Relaxed crystal structures

BaAg2Ge2 (I4/mmm), relaxed in PBE:
{"group": "I4/mmm", "cell": {"a": 4.661, "c": 10.823}, "sites": [["Ba", "2a", 0, 0, 0], ["Ag", "4d", 0, 0.5, 0.25], ["Ge", "4e", 0, 0, 0.3821]]}

BaAgGe (P63/mmc), relaxed in PBE:
{"group": "P6_3/mmc", "cell": {"a": 4.556, "c": 9.823}, "sites": [["Ba", "2a", 0, 0, 0], ["Ag", "2c", "1/3", "2/3", 0.25], ["Ge", "2d", "1/3", "2/3", 0.75]]}

BaAgGe (Immm), relaxed in PBE:
{"group": "Immm", "cell": {"a": 4.654, "b": 7.911, "c": 9.628}, "sites": [["Ba", "4j", 0.5, 0, 0.2613], ["Ge", "4g", 0, 0.1562, 0], ["Ag", "4h", 0, 0.1848, 0.5]]}

Ba2AgGe (Pmmn), relaxed in PBE:
{"group": "Pmmn", "origin": 2, "cell": {"a": 5.022, "b": 4.82, "c": 11.689}, "sites": [["Ba", "2a", 0.25, 0.25, 0.1041], ["Ge", "2a", 0.25, 0.25, 0.8089], ["Ag", "2b", 0.25, 0.75, 0.7005], ["Ba", "2b", 0.25, 0.75, 0.385]]}

Ba2AgGe2 (Cmcm), relaxed in PBE:
{"group": "Cmcm", "cell": {"a": 4.283, "b": 29.058, "c": 4.986}, "sites": [["Ba", "4c", 0, 0.7991, 0.25], ["Ba", "4c", 0, 0.4237, 0.25], ["Ag", "4c", 0, 0.0249, 0.25], ["Ge", "4c", 0, 0.1187, 0.25], ["Ge", "4c", 0, 0.671, 0.25]]}

SrAgGe (Pnma), relaxed in PBE:
{"group": "Pnma", "cell": {"a": 7.774, "b": 4.697, "c": 8.089}, "sites": [["Sr", "4c", 0.0006, 0.25, 0.7034], ["Ag", "4c", 0.1868, 0.25, 0.0804], ["Ge", "4c", 0.3047, 0.25, 0.4096]]}

SrAgGe (P63/mmc), relaxed in PBE:
{"group": "P6_3/mmc", "cell": {"a": 4.51, "c": 9.002}, "sites": [["Sr", "2a", 0, 0, 0], ["Ag", "2c", "1/3", "2/3", 0.25], ["Ge", "2d", "1/3", "2/3", 0.75]]}

Ba5Ag4Ge4 (Immm), relaxed in PBE:
{"group": "Immm", "cell": {"a": 4.304, "b": 4.984, "c": 37.368}, "sites": [["Ba", "2a", 0, 0, 0], ["Ba", "4j", 0.5, 0, 0.3843], ["Ba", "4i", 0, 0, 0.2877], ["Ag", "4i", 0, 0, 0.4619], ["Ag", "4j", 0.5, 0, 0.0758], ["Ge", "4j", 0.5, 0, 0.1483], ["Ge", "4i", 0, 0, 0.189]]}

BaSrAgGe2 (Cmcm), relaxed in PBE:
{"group": "Cmcm", "cell": {"a": 4.187, "b": 28.875, "c": 4.862}, "sites": [["Ba", "4c", 0, 0.7999, 0.25], ["Sr", "4c", 0, 0.4261, 0.25], ["Ag", "4c", 0, 0.0242, 0.25], ["Ge", "4c", 0, 0.1156, 0.25], ["Ge", "4c", 0, 0.6684, 0.25]]}

YAgGe (P-62m), relaxed in PBE:
{"group": "P-62m", "cell": {"a": 7.175, "c": 4.225}, "sites": [["Y", "3g", 0.5841, 0, 0.5], ["Ag", "3f", 0.2508, 0, 0], ["Ge", "2c", "1/3", "2/3", 0], ["Ge", "1b", 0, 0, 0.5]]}

Ba7Ag4Ge6 (Cmmm), relaxed in PBE:
{"group": "Cmmm", "cell": {"a": 4.314, "b": 49.546, "c": 5.006}, "sites": [["Ba", "2a", 0, 0, 0], ["Ba", "4j", 0, 0.087, 0.5], ["Ba", "4j", 0, 0.3405, 0.5], ["Ba", "4i", 0, 0.2158, 0], ["Ag", "4j", 0, 0.4713, 0.5], ["Ag", "4i", 0, 0.4431, 0], ["Ge", "4i", 0, 0.3884, 0], ["Ge", "4i", 0, 0.1424, 0], ["Ge", "4j", 0, 0.2657, 0.5]]}
